Crystal record: Cs5Cd2As3 (I4/mmm)

The formula and the starting structure were drawn at random, so another structure may well be more stable.

Method
Structure relaxed by r2SCAN in the program VASP. Relaxed separately: PBEsol (VASP) and the machine-learned potential PET-OMat-S.

Computing times, on virtual CPUs of a shared AMD EPYC server
Method | k-points | One run
r2SCAN (VASP) | 5×5×5 | 4.4 min on 2 CPUs
PBEsol (VASP) | 5×5×5 | 3.9 min on 1 CPU
MS2 (VASP) | 5×5×5 | 11 min on 1 CPU
HSE06 (VASP) | 3×3×3 | 5.5 min on 8 CPUs
PET-OMat-S | n/a | under 1 s on 1 CPU
One run is the wall time to compute the 10-atom cell from scratch, at fixed geometry with those k-points, plus any analysis of its bands, orbitals and charges, which differs between methods.

A machine-learned potential finds that this structure, once disturbed, distorts and gains at least 125 meV per atom.

Structure
The crystal is tetragonal (I4/mmm). Its primitive cell in POSCAR format:
Cs5Cd2As3
1.0
0 -5.3078 0
-5.3078 0 0
2.6539 -2.6539 -12.9414
As Cd Cs
3 2 5
Direct
0 0 0
0.2979 0.7021 0.4043
0.7021 0.2979 0.5957
0.25 0.25 0.5
0.75 0.75 0.5
0.5 0.5 0
0.8941 0.6059 0.2117
0.3941 0.1059 0.2117
0.6059 0.8941 0.7883
0.1059 0.3941 0.7883

Properties
Property | Method and value
Formation energy (eV/atom) | r2SCAN gives −0.286, PBEsol gives −0.173, PET-OMat-S gives −0.156
Volume per atom (Å³) | r2SCAN gives 36.46, PBEsol gives 34.72, PET-OMat-S gives 38.10
Bulk modulus (GPa) | PET-OMat-S gives 18

It has no band gap in r2SCAN.

Stability
At 0 K, PET-OMat-S finds it unstable, with imaginary vibration in a supercell of 40 atoms (down to 25i cm⁻¹).